Relaxed structures from a DFT study of these cases:
- a Ga dangling bond (backed by three N) with added F near the interface of Al2O3 on Al0.25Ga0.75N(0001)
- a Ga dangling bond (backed by three N) near the interface of Al2O3 on Al0.25Ga0.75N(0001)

They can include metastable forms and reference structures, such as a clean host or a free molecule. Learned potentials proposed many of the starting structures, and made any amorphous part.

A periodic cell (Al71FGa56H4N75O79, net moment 1 μB), relaxed in r2SCAN:
286
Lattice="11.4785 0 0 -0.4415 11.47 0 -0.3357 -0.4538 23.5157" pbc="T T T"
N 0.765 10.086 0.032
N 2.512 4.006 0.113
N 10.932 4.791 0.115
N 7.835 5.504 0.051
N 0.329 1.685 0.197
N 8.698 2.391 0.155
N 4.704 6.316 0.182
N 6.917 8.598 0.18
N 3.95 9.335 0.235
N 6.506 0.172 0.326
N 1.726 7.084 0.271
N 10.025 7.844 0.322
N 9.09 10.927 0.342
Al 5.146 1.508 0.601
Ga 2.156 2.188 0.704
Ga 7.334 3.729 0.663
Ga 4.301 4.498 0.745
Ga 2.538 10.606 0.683
Ga 10.448 3.004 0.761
Ga 1.202 5.258 0.801
Ga 9.558 6.001 0.805
Ga 6.532 6.768 0.771
Al 3.477 7.589 0.837
Ga 0.339 8.349 0.837
Ga 10.938 11.342 0.807
Al 8.248 0.718 0.908
Ga 8.657 9.092 0.907
Al 5.663 9.835 0.869
N 4.929 1.826 2.423
N 2.497 10.627 2.625
N 2.076 2.183 2.702
N 10.479 2.963 2.719
N 7.414 3.744 2.662
N 4.26 4.617 2.7
N 6.526 6.774 2.73
N 3.378 7.604 2.727
N 8.225 0.658 2.795
N 1.217 5.308 2.753
N 9.611 6.011 2.759
N 0.375 8.29 2.779
N 8.73 9.082 2.828
N 5.698 9.814 2.753
N 10.943 11.371 2.758
Al 3.364 0.896 3.14
Ga 5.623 3.381 3.271
Ga 2.539 3.988 3.319
Ga 3.869 9.409 3.325
Ga 0.33 1.704 3.38
Ga 8.701 2.463 3.374
Ga 10.938 4.74 3.382
Ga 7.845 5.5 3.358
Ga 4.733 6.353 3.353
Al 1.676 7.048 3.365
Ga 10.067 7.792 3.385
Ga 6.974 8.521 3.419
Ga 0.784 10.085 3.377
Ga 9.181 10.877 3.413
Al 6.637 -0.023 3.551
N 5.103 0.911 3.655
F 2.855 0.454 4.952
N 5.705 3.318 5.229
N 8.801 2.459 5.335
N 2.553 4.029 5.278
N 10.934 4.697 5.35
N 7.833 5.542 5.314
N 4.806 6.333 5.315
N 1.666 7.038 5.271
N 10.02 7.807 5.339
N 3.855 9.385 5.295
N 0.772 10.03 5.341
N 6.685 0.054 5.431
N 0.346 1.726 5.351
N 7.01 8.526 5.374
N 9.227 10.816 5.367
Ga 5.3 1.476 5.697
Ga 7.453 3.744 5.929
Ga 4.338 4.518 5.891
Ga 9.608 6.009 5.935
Al 6.547 6.786 5.923
Ga 3.435 7.563 5.918
Al 8.747 9.07 5.949
Ga -0.055 -0.097 5.982
Ga 8.382 0.657 6.013
Ga 2.09 2.32 6.038
Al 10.514 2.954 5.968
Ga 1.218 5.275 5.954
Ga 0.309 8.27 5.954
Ga 5.656 9.805 5.994
Al 2.47 10.421 5.959
N 5.192 1.435 7.782
N 4.278 4.494 7.833
N 6.547 6.792 7.812
N 8.766 9.088 7.847
N 2.568 10.597 7.813
N -0.038 -0.058 7.941
N 10.509 2.901 7.88
N 7.457 3.69 7.882
N 1.261 5.226 7.934
N 9.628 6.001 7.88
N 3.435 7.619 7.874
N 0.351 8.303 7.904
N 5.59 9.837 7.923
N 8.333 0.7 7.952
N 2.05 2.248 7.988
Ga 5.637 3.216 8.419
Ga 4.77 6.295 8.424
Ga 6.515 0.188 8.48
Ga 3.434 0.935 8.464
Al 8.765 2.448 8.497
Al 2.588 3.989 8.512
Ga 10.919 4.714 8.525
Ga 7.85 5.51 8.487
Ga 1.686 7.048 8.524
Ga 10.063 7.779 8.532
Ga 6.981 8.595 8.473
Al 3.862 9.365 8.498
Ga 9.219 10.867 8.539
Al 0.328 1.682 8.578
Ga 0.807 10.084 8.563
N 4.776 6.279 10.343
N 8.788 2.466 10.377
N 5.611 3.266 10.367
N 2.667 3.986 10.412
N 7.821 5.529 10.434
N 6.953 8.686 10.402
N 3.855 9.41 10.385
N 6.467 0.2 10.458
N 3.38 0.885 10.455
N 0.307 1.675 10.519
N 10.887 4.691 10.496
N 1.701 7.026 10.496
N 10.071 7.751 10.476
N 0.859 10.041 10.519
N 9.228 10.873 10.478
Ga 7.409 3.708 10.927
Ga 1.244 5.198 10.911
Ga 5.132 1.509 11.021
Al 4.399 4.559 10.993
Ga 6.512 6.855 10.979
Ga 3.502 7.593 10.99
Ga 8.757 9.099 11.027
Al 5.605 9.905 10.991
Ga 8.281 0.676 11.074
Ga 2.099 2.223 11.062
Al 10.467 2.927 11.07
Al 2.562 10.605 11.117
Ga -0.052 -0.187 11.21
Ga 9.548 6.001 11.193
Ga 0.349 8.252 11.165
H 8.295 0.67 12.608
O 1.173 4.987 12.737
O 6.606 7.326 12.745
O 5.35 9.897 12.733
O 4.736 2.028 12.845
O 7.341 3.362 12.76
O 4.759 4.766 12.752
O 3.882 7.472 12.79
O 9.076 8.952 12.845
O 10.414 2.973 12.891
O 2.603 10.797 12.913
O 1.877 2.419 12.987
O 9.011 6.099 13.021
O -0.236 10.72 13.004
O 0.243 7.872 13.063
Al 5.696 3.386 13.63
Al 8.164 7.637 13.575
Al 0.524 3.557 13.68
Al 5.331 8.283 13.706
Al 8.764 2.849 13.759
Al 3.998 6.024 13.813
Al 0.843 6.369 13.799
Al 4.182 10.728 13.829
Al 3.323 2.17 13.988
Al 10.581 9.188 13.967
Al 1.146 11.165 14.198
O 8.686 1.277 14.626
O -0.359 5.346 14.606
O 2.414 6.168 14.661
O 5.54 0.405 14.816
O 4.145 3.548 14.842
Al 9.341 5.696 14.808
O 6.969 8.559 14.764
O 5.106 6.768 14.932
O 4.249 9.303 14.867
O 3.089 0.704 15.008
O 9.61 7.596 14.996
O 0.434 0.809 15.058
O 6.684 2.914 15.093
O 9.029 3.947 15.066
O 0.755 9.655 15.129
O 9.477 10.192 15.131
Al 10.164 0.446 15.263
Al 7.04 1.088 15.44
O 0.876 3.356 15.411
O 7.53 5.852 15.528
Al 8.001 9.547 15.855
Al 6.514 7.232 16.022
Al 7.496 4.139 16.188
Al -0.107 4.744 16.338
Al 4.502 0.763 16.357
Al 2.36 6.358 16.427
O 7.26 11.014 16.416
Al 0.552 1.932 16.554
Al 4.35 3.871 16.588
Al 4.031 9.036 16.558
O 2.518 8.106 16.736
O 10.306 1.285 16.783
O 9.751 5.693 16.824
Al 0.991 9.115 16.778
O 0.741 6.153 16.877
Al 9.652 7.475 16.909
O 6.142 1.346 17.04
O 7.99 8.168 16.986
O 3.809 2.278 17.134
O 5.928 4.435 17.231
O 5.313 7.957 17.225
O 3.265 5.12 17.294
O 10.808 8.78 17.301
O 3.944 10.668 17.294
O -0.212 3.413 17.552
O 8.484 3.705 17.67
Al 7.153 0.299 17.938
O 1.504 1.327 17.988
Al 9.605 2.388 17.954
O 1.564 9.811 18.362
Al 9.075 5.252 18.554
O 8.477 1.116 18.655
Al 3.258 2.246 18.815
O 9.723 7.13 18.866
Al 5.063 7.594 18.946
Al 10.255 9.204 18.973
Al 1.5 -0.082 19.088
Al 5.884 4.565 19.057
O 5.887 10.717 19.089
O 2.091 3.602 19.205
Al 2.915 5.229 19.239
O 8.662 10.027 19.201
Al 4.073 10.578 19.21
O -0.652 10.921 19.162
Al 0.266 3.369 19.337
O 4.636 5.933 19.301
O 3.735 8.739 19.26
O 1.676 6.571 19.359
O 3.386 0.533 19.463
O 10.552 2.062 19.483
O 4.777 3.207 19.519
O 10.635 4.85 19.494
Al 1.938 8.374 19.525
Al 9.834 0.392 19.563
O 7.528 5.139 19.564
Al -0.189 6.58 19.698
Al 7.092 9.616 19.724
O 6.496 8.018 19.8
O 0.108 8.439 19.958
O 1.555 -0.345 20.993
O 6.696 1.999 21.202
O 0.53 3.531 21.217
O 3.031 5.046 21.169
O 3.971 10.542 21.177
O 9.278 0.528 21.292
O 2.04 8.598 21.343
O 3.377 2.213 21.396
Al 5.212 2.874 21.398
O 5.788 4.702 21.384
Al 3.152 0.384 21.506
O 8.917 3.764 21.468
Al 7.582 5.056 21.501
O 10.804 6.29 21.461
O 7.205 9.691 21.497
O 8.006 6.85 21.596
O 4.816 7.571 21.577
O 9.984 9.2 21.607
Al 0.446 9.517 21.605
Al 2.223 3.562 21.745
Al 10.574 4.463 21.715
Al 8.311 2.034 21.767
Al 4.459 5.827 21.832
Al 6.614 7.999 21.751
Al 3.667 8.932 21.888
Al 9.611 7.463 22.011
Al 8.719 10.4 22.037
H -0.023 1.208 22.691
H 6.224 -0.335 22.817
H 1.36 6.648 22.765
N 3.115 0.434 23.472
N 5.223 2.781 23.474

A periodic cell (Al71FGa56H4N75O79, charge +1), relaxed in r2SCAN:
286
Lattice="11.4785 0 0 -0.4415 11.47 0 -0.3357 -0.4538 23.5157" pbc="T T T"
N 2.526 4.046 0.043
N 0.772 10.073 0.019
N 3.487 0.887 0.063
N 0.298 1.675 0.1
N 8.708 2.397 0.139
N 10.94 4.797 0.104
N 7.841 5.497 0.061
N 4.713 6.284 0.192
N 6.923 8.586 0.177
N 3.962 9.304 0.21
N 6.561 0.142 0.254
N 1.731 7.089 0.269
N 10.034 7.841 0.321
N 9.114 10.913 0.32
Ga 2.097 2.243 0.536
Al 5.249 1.471 0.605
Ga 2.542 10.535 0.646
Ga 10.455 3.011 0.73
Ga 7.349 3.728 0.672
Ga 4.312 4.458 0.734
Ga 1.212 5.263 0.78
Ga 9.564 6 0.802
Ga 6.537 6.76 0.772
Al 3.488 7.56 0.829
Ga 0.341 8.344 0.842
Al 5.667 9.828 0.834
Ga 10.951 11.339 0.779
Al 8.289 0.713 0.865
Ga 8.663 9.087 0.893
N 5.222 1.398 2.547
N 2.079 2.222 2.485
Al 3.433 0.934 2.638
N 2.539 10.615 2.615
N 8.236 0.676 2.748
N 10.504 2.966 2.691
N 7.386 3.723 2.679
N 4.3 4.471 2.708
N 1.233 5.301 2.743
N 6.512 6.794 2.732
N 3.395 7.553 2.722
N 5.65 9.893 2.729
N 10.954 11.376 2.733
N 9.604 6.011 2.759
N 0.388 8.307 2.788
N 8.718 9.09 2.813
Al 6.495 0.181 3.314
Ga 0.373 1.707 3.318
Ga 8.725 2.471 3.34
Ga 5.627 3.181 3.294
Ga 2.527 3.952 3.304
Ga 7.824 5.499 3.349
Ga 4.743 6.269 3.339
Ga 3.863 9.36 3.326
Ga 10.943 4.744 3.367
Al 1.677 7.04 3.362
Ga 10.061 7.803 3.374
Ga 6.943 8.577 3.397
Ga 0.811 10.117 3.375
Ga 9.165 10.89 3.38
F 3.105 1.222 4.375
N 6.511 0.176 5.23
N 0.33 1.725 5.307
N 8.776 2.468 5.306
N 5.632 3.191 5.268
N 2.53 3.943 5.287
N 10.923 4.699 5.334
N 7.804 5.539 5.306
N 4.788 6.292 5.303
N 1.662 7.03 5.266
N 10.028 7.833 5.328
N 3.829 9.38 5.29
N 0.834 10.127 5.334
N 9.181 10.836 5.339
N 6.978 8.561 5.352
Ga 8.296 0.67 5.923
N 3.42 0.875 5.854
Al 10.49 2.954 5.944
Ga 7.415 3.735 5.913
Ga 4.306 4.488 5.894
Ga 1.215 5.257 5.946
Ga 9.601 6.019 5.918
Al 6.524 6.799 5.906
Ga 3.43 7.556 5.913
Ga 0.333 8.313 5.933
Al 8.73 9.082 5.928
Ga 5.626 9.861 5.921
Ga -0.085 -0.082 5.967
Ga 5.303 1.452 6.019
Al 2.521 10.493 6.041
Ga 1.982 2.293 6.135
N 4.262 4.485 7.839
N 6.531 6.802 7.795
N 8.752 9.094 7.824
N -0.055 -0.048 7.929
N 8.283 0.7 7.885
N 5.18 1.444 7.94
N 10.493 2.898 7.86
N 7.432 3.696 7.868
N 1.252 5.227 7.927
N 9.617 6.007 7.861
N 3.434 7.621 7.868
N 0.345 8.317 7.884
N 5.582 9.875 7.871
N 2.563 10.582 7.907
N 2.026 2.254 8.056
Ga 4.759 6.294 8.422
Ga 6.964 8.611 8.447
Al 8.743 2.446 8.471
Ga 5.632 3.253 8.483
Al 2.572 3.997 8.542
Ga 10.905 4.716 8.514
Ga 7.84 5.521 8.473
Ga 1.676 7.056 8.515
Ga 10.054 7.787 8.511
Al 3.871 9.358 8.517
Ga 9.193 10.877 8.508
Ga 6.521 0.174 8.553
Ga 3.391 0.922 8.575
Al 0.298 1.685 8.607
Ga 0.784 10.085 8.582
N 4.768 6.278 10.34
N 8.776 2.465 10.355
N 5.606 3.276 10.408
N 2.658 3.993 10.434
N 7.813 5.534 10.42
N 6.94 8.693 10.379
N 3.862 9.407 10.4
N 6.47 0.199 10.504
N 3.367 0.889 10.525
N 0.29 1.676 10.537
N 10.877 4.694 10.485
N 1.692 7.033 10.487
N 10.062 7.756 10.456
N 0.844 10.043 10.532
N 9.215 10.879 10.452
Ga 7.411 3.717 10.939
Ga 1.23 5.209 10.914
Al 4.388 4.569 11.019
Ga 6.505 6.861 10.969
Ga 3.494 7.589 10.997
Ga 8.748 9.102 11.01
Al 5.604 9.898 11.021
Ga 8.292 0.683 11.088
Ga 5.13 1.515 11.063
Ga 2.078 2.235 11.098
Al 10.451 2.933 11.072
Al 2.552 10.591 11.142
Ga -0.07 -0.187 11.22
Ga 9.54 6.008 11.183
Ga 0.335 8.252 11.164
H 8.355 0.693 12.62
O 1.164 5 12.738
O 6.599 7.339 12.733
O 7.343 3.362 12.766
O 4.759 4.773 12.767
O 3.871 7.467 12.796
O 9.069 8.957 12.83
O 5.344 9.898 12.754
O 4.733 2.033 12.87
O 10.404 2.984 12.89
O 2.591 10.777 12.932
O 1.867 2.433 13.01
O 9.005 6.104 13.011
O -0.25 10.727 13.013
O 0.233 7.876 13.059
Al 5.696 3.394 13.643
Al 8.158 7.643 13.566
Al 0.509 3.577 13.69
Al 5.323 8.281 13.714
Al 8.763 2.846 13.768
Al 3.988 6.024 13.826
Al 0.837 6.379 13.804
Al 4.171 10.726 13.849
Al 3.315 2.178 14.007
Al 10.572 9.188 13.966
Al 1.143 11.157 14.207
O 8.69 1.277 14.641
O -0.364 5.345 14.605
O 2.404 6.172 14.673
O 5.545 0.397 14.826
O 4.14 3.56 14.85
Al 9.334 5.698 14.801
O 6.967 8.557 14.764
O 5.105 6.769 14.935
O 4.238 9.296 14.877
O 3.095 0.698 15.012
O 9.609 7.597 14.99
O 0.44 0.802 15.077
O 6.686 2.912 15.098
O 9.032 3.948 15.071
O 0.754 9.646 15.131
O 9.473 10.189 15.132
Al 10.168 0.442 15.276
Al 7.043 1.085 15.449
O 0.866 3.357 15.419
O 7.528 5.849 15.523
Al 7.997 9.546 15.857
Al 6.516 7.231 16.022
Al 7.499 4.139 16.189
Al -0.118 4.743 16.342
Al 4.509 0.758 16.361
Al 2.348 6.355 16.439
O 7.262 11.013 16.424
Al 0.554 1.931 16.564
Al 4.349 3.871 16.592
Al 4.031 9.029 16.565
O 10.312 1.278 16.799
O 9.744 5.694 16.828
O 2.517 8.101 16.759
Al 0.992 9.118 16.782
O 0.728 6.153 16.884
Al 9.654 7.477 16.907
O 6.142 1.345 17.049
O 7.991 8.166 16.987
O 3.809 2.275 17.13
O 5.928 4.431 17.229
O 5.316 7.955 17.228
O 3.254 5.11 17.303
O 10.809 8.784 17.304
O 3.948 10.663 17.303
O -0.208 3.413 17.561
O 8.483 3.705 17.674
Al 7.154 0.298 17.945
O 1.515 1.336 18.011
Al 9.601 2.386 17.96
O 1.576 9.816 18.368
Al 9.074 5.253 18.557
O 8.476 1.116 18.663
Al 3.253 2.232 18.803
O 9.727 7.131 18.872
Al 5.076 7.583 18.945
Al 5.889 4.551 19.048
Al 10.263 9.198 18.977
Al 1.512 -0.083 19.104
O 5.894 10.708 19.095
O 2.103 3.591 19.249
Al 2.928 5.231 19.231
O 8.673 10.029 19.197
Al 4.083 10.573 19.207
O -0.636 10.915 19.192
Al 0.264 3.362 19.34
O 4.653 5.922 19.293
O 1.684 6.566 19.348
O 3.751 8.733 19.281
O 3.399 0.528 19.478
O 10.55 2.058 19.487
O 4.779 3.194 19.523
O 10.632 4.846 19.503
Al 1.948 8.366 19.513
Al 9.839 0.386 19.558
O 7.526 5.132 19.569
Al -0.18 6.576 19.689
Al 7.103 9.603 19.713
O 6.511 8.004 19.796
O 0.122 8.434 19.95
O 1.58 -0.344 21.024
O 3.046 5.066 21.149
O 6.701 1.974 21.199
O 0.525 3.521 21.213
O 3.986 10.535 21.195
O 9.285 0.52 21.288
O 2.048 8.587 21.335
O 3.396 2.197 21.431
Al 5.224 2.854 21.387
O 5.794 4.675 21.402
Al 3.184 0.374 21.514
O 8.919 3.76 21.465
Al 7.586 5.045 21.497
O 10.824 6.291 21.458
O 7.22 9.674 21.488
O 8.019 6.834 21.6
O 4.836 7.546 21.578
O 9.999 9.187 21.596
Al 0.455 9.503 21.588
Al 2.233 3.578 21.674
Al 10.577 4.467 21.697
Al 6.63 7.983 21.741
Al 8.319 2.03 21.75
Al 4.474 5.809 21.838
Al 3.682 8.905 21.857
Al 9.625 7.454 22.006
Al 8.734 10.386 22.014
H -0.13 1.178 22.599
H 6.295 -0.374 22.748
H 1.359 6.658 22.763
N 5.249 2.747 23.503

A periodic cell (Al71FGa56H4N75O79, charge +3, net moment 2 μB), relaxed in r2SCAN:
286
Lattice="11.4785 0 0 -0.4415 11.47 0 -0.3357 -0.4538 23.5157" pbc="T T T"
N 7.841 5.527 0.05
N 0.759 10.097 0.012
N 8.689 2.405 0.149
N 2.513 4.041 0.098
N 10.931 4.804 0.107
N 0.306 1.696 0.168
N 4.709 6.31 0.177
N 6.91 8.607 0.183
N 3.947 9.324 0.227
N 6.518 0.169 0.279
N 1.721 7.102 0.27
N 10.023 7.86 0.313
N 9.09 10.932 0.328
Al 5.227 1.547 0.431
N 3.469 0.924 0.586
Ga 7.357 3.765 0.638
Ga 2.065 2.292 0.69
Ga 10.432 3.028 0.741
Ga 4.306 4.503 0.723
Ga 2.509 10.492 0.691
Ga 1.193 5.284 0.789
Ga 9.565 6.021 0.79
Ga 6.533 6.777 0.76
Al 3.479 7.57 0.823
Ga 0.325 8.354 0.835
Ga 10.929 11.347 0.784
Al 8.262 0.726 0.882
Ga 8.653 9.098 0.892
Al 5.653 9.835 0.852
N 5.435 1.879 2.362
Al 3.247 0.828 2.541
N 2.071 2.22 2.711
N 10.487 2.969 2.706
N 7.465 3.799 2.665
N 4.285 4.554 2.707
N 6.52 6.784 2.729
N 3.381 7.567 2.721
N 2.464 10.525 2.695
N 10.944 11.376 2.743
N 8.214 0.67 2.779
N 1.233 5.303 2.754
N 9.636 6.032 2.751
N 0.369 8.293 2.783
N 8.719 9.091 2.818
N 5.658 9.828 2.752
N 5.028 0.966 3.175
Ga 2.538 3.991 3.346
Ga 4.734 6.342 3.35
Ga 0.32 1.703 3.365
Ga 8.719 2.477 3.36
Ga 5.735 3.54 3.37
Ga 10.946 4.747 3.375
Ga 7.885 5.558 3.356
Al 1.667 7.045 3.364
Ga 10.067 7.808 3.383
Ga 6.968 8.53 3.411
Ga 3.85 9.348 3.358
Ga 0.751 10.077 3.413
Ga 9.18 10.88 3.393
Al 6.645 -0.038 3.495
N 6.59 0.114 5.343
N 0.296 1.709 5.328
N 8.774 2.463 5.321
N 5.655 3.233 5.271
N 2.556 3.969 5.301
N 10.931 4.697 5.342
N 7.822 5.547 5.311
N 4.798 6.308 5.31
N 1.668 7.038 5.269
N 10.036 7.832 5.336
N 3.846 9.391 5.311
N 9.196 10.823 5.35
N 6.994 8.547 5.364
N 0.822 10.12 5.356
F 3.338 0.763 5.51
Ga 4.314 4.521 5.934
Ga 9.617 6.027 5.941
Al 6.537 6.795 5.929
Ga 3.428 7.56 5.937
Ga -0.086 -0.103 6.005
Ga 8.368 0.663 5.994
Ga 5.441 1.482 5.973
Al 10.476 2.966 5.97
Ga 7.463 3.76 5.955
Ga 1.207 5.283 5.968
Ga 0.334 8.306 5.961
Al 8.741 9.071 5.952
Ga 5.638 9.803 5.993
Al 2.516 10.489 6.01
Ga 1.908 2.363 6.065
N 5.171 1.441 7.845
N 4.276 4.488 7.85
N 6.541 6.795 7.806
N 8.761 9.09 7.84
N -0.05 -0.059 7.945
N 8.302 0.698 7.923
N 10.503 2.896 7.871
N 7.447 3.689 7.885
N 1.259 5.218 7.929
N 9.625 6.003 7.873
N 3.436 7.615 7.876
N 0.353 8.307 7.898
N 5.588 9.854 7.909
N 2.571 10.589 7.859
N 2.056 2.228 7.954
Ga 4.77 6.301 8.442
Ga 6.52 0.169 8.545
Ga 3.402 0.908 8.533
Al 8.759 2.442 8.507
Ga 5.639 3.245 8.48
Al 2.583 3.985 8.528
Ga 10.912 4.715 8.535
Ga 7.851 5.521 8.499
Ga 1.683 7.047 8.537
Ga 10.063 7.782 8.536
Ga 6.981 8.595 8.479
Al 3.862 9.354 8.522
Ga 9.204 10.863 8.548
Al 0.313 1.675 8.597
Ga 0.799 10.077 8.585
N 4.774 6.273 10.345
N 8.785 2.456 10.377
N 5.614 3.262 10.392
N 2.661 3.977 10.413
N 7.821 5.526 10.432
N 6.95 8.682 10.396
N 3.857 9.401 10.396
N 6.461 0.198 10.482
N 3.374 0.888 10.482
N 0.308 1.675 10.518
N 10.885 4.688 10.492
N 1.698 7.023 10.494
N 10.069 7.751 10.47
N 0.853 10.038 10.526
N 9.219 10.874 10.476
Ga 7.417 3.71 10.949
Ga 1.24 5.198 10.92
Al 4.394 4.559 11.009
Ga 6.51 6.847 10.987
Ga 3.498 7.583 11.008
Ga 8.754 9.095 11.033
Al 5.606 9.89 11.006
Ga 8.284 0.673 11.101
Ga 5.128 1.51 11.062
Ga 2.089 2.226 11.096
Al 10.465 2.926 11.077
Al 2.557 10.593 11.132
Ga -0.058 -0.191 11.221
Ga 9.549 6.002 11.199
Ga 0.344 8.248 11.175
H 8.295 0.655 12.631
O 4.775 4.772 12.748
O 1.173 4.995 12.74
O 6.609 7.317 12.745
O 5.361 9.879 12.735
O 7.349 3.356 12.771
O 3.876 7.446 12.799
O 9.076 8.947 12.843
O 4.73 2.042 12.857
O 10.415 2.978 12.891
O 2.605 10.792 12.916
O 1.868 2.431 12.997
O 9.013 6.091 13.016
O -0.237 10.723 13.005
O 0.241 7.873 13.063
Al 5.702 3.399 13.636
Al 8.166 7.632 13.578
Al 0.514 3.574 13.69
Al 5.33 8.26 13.705
Al 8.775 2.847 13.768
Al 3.991 5.998 13.833
Al 0.845 6.376 13.806
Al 4.189 10.71 13.816
Al 3.315 2.192 13.998
Al 10.582 9.189 13.965
Al 1.149 11.166 14.201
O 8.689 1.275 14.627
O -0.356 5.348 14.616
O 2.405 6.159 14.682
O 5.548 0.391 14.793
O 4.136 3.595 14.826
Al 9.339 5.688 14.801
O 6.965 8.547 14.766
O 4.235 9.279 14.839
O 5.103 6.753 14.943
O 3.087 0.716 15.003
O 9.605 7.584 14.992
O 0.432 0.804 15.061
O 6.674 2.913 15.104
O 9.039 3.939 15.078
O 0.761 9.65 15.123
O 9.48 10.181 15.131
Al 10.161 0.435 15.267
Al 7.042 1.081 15.429
O 0.872 3.359 15.419
O 7.535 5.843 15.527
Al 7.998 9.541 15.85
Al 6.518 7.221 16.023
Al 7.502 4.134 16.192
Al 4.508 0.752 16.312
Al -0.118 4.739 16.349
Al 2.347 6.332 16.447
O 7.269 11.014 16.409
Al 0.54 1.934 16.537
Al 4.027 8.992 16.514
Al 4.365 3.888 16.569
O 10.309 1.272 16.792
O 9.748 5.69 16.841
O 2.515 8.081 16.755
Al 0.99 9.095 16.764
O 0.736 6.131 16.924
Al 9.648 7.47 16.891
O 6.128 1.326 17.03
O 7.991 8.167 16.992
O 3.819 2.285 17.076
O 5.93 4.439 17.24
O 5.309 7.948 17.226
O 3.94 10.638 17.236
O 3.261 5.097 17.321
O 10.812 8.764 17.296
O -0.215 3.406 17.564
O 8.481 3.698 17.68
Al 7.156 0.296 17.923
O 1.53 1.331 17.972
Al 9.6 2.378 17.954
O 1.579 9.811 18.348
Al 9.07 5.248 18.553
O 8.465 1.115 18.663
Al 3.205 2.241 18.706
O 9.726 7.14 18.886
Al 5.063 7.583 18.94
Al 1.444 -0.105 19.018
Al 10.229 9.163 18.962
Al 5.876 4.561 19.054
Al 4.087 10.548 19.076
O 5.879 10.705 19.067
O -0.673 10.894 19.145
O 2.083 3.569 19.248
Al 2.918 5.208 19.243
O 8.653 10.02 19.218
Al 0.247 3.357 19.345
O 4.631 5.931 19.328
O 3.745 8.746 19.288
O 3.437 0.532 19.387
O 1.688 6.559 19.385
O 10.554 2.037 19.484
O 4.737 3.199 19.531
O 10.623 4.84 19.525
Al 1.941 8.365 19.514
Al 9.819 0.375 19.554
O 7.523 5.143 19.561
Al -0.181 6.574 19.692
Al 7.079 9.608 19.716
O 6.488 8.009 19.807
O 0.117 8.444 19.95
O 1.566 -0.324 20.959
Al 3.185 0.378 21.188
O 6.683 1.967 21.21
O 0.516 3.503 21.232
O 3.047 5.005 21.175
O 3.969 10.575 21.236
O 9.279 0.529 21.293
O 2.037 8.617 21.337
Al 5.225 2.885 21.357
O 5.8 4.697 21.375
O 3.376 2.117 21.51
O 8.907 3.764 21.47
Al 7.588 5.069 21.473
O 10.819 6.299 21.466
O 7.188 9.697 21.496
O 8.009 6.858 21.598
O 4.813 7.571 21.593
O 9.991 9.207 21.603
Al 0.438 9.513 21.567
Al 8.31 2.033 21.743
Al 2.215 3.535 21.716
Al 10.569 4.472 21.686
Al 6.612 7.999 21.74
Al 4.466 5.821 21.808
Al 3.667 8.933 21.866
Al 9.617 7.468 21.995
Al 8.714 10.397 22.014
H -0.059 1.229 22.661
H 6.287 -0.396 22.776
H 1.343 6.663 22.764
N 5.243 2.825 23.438
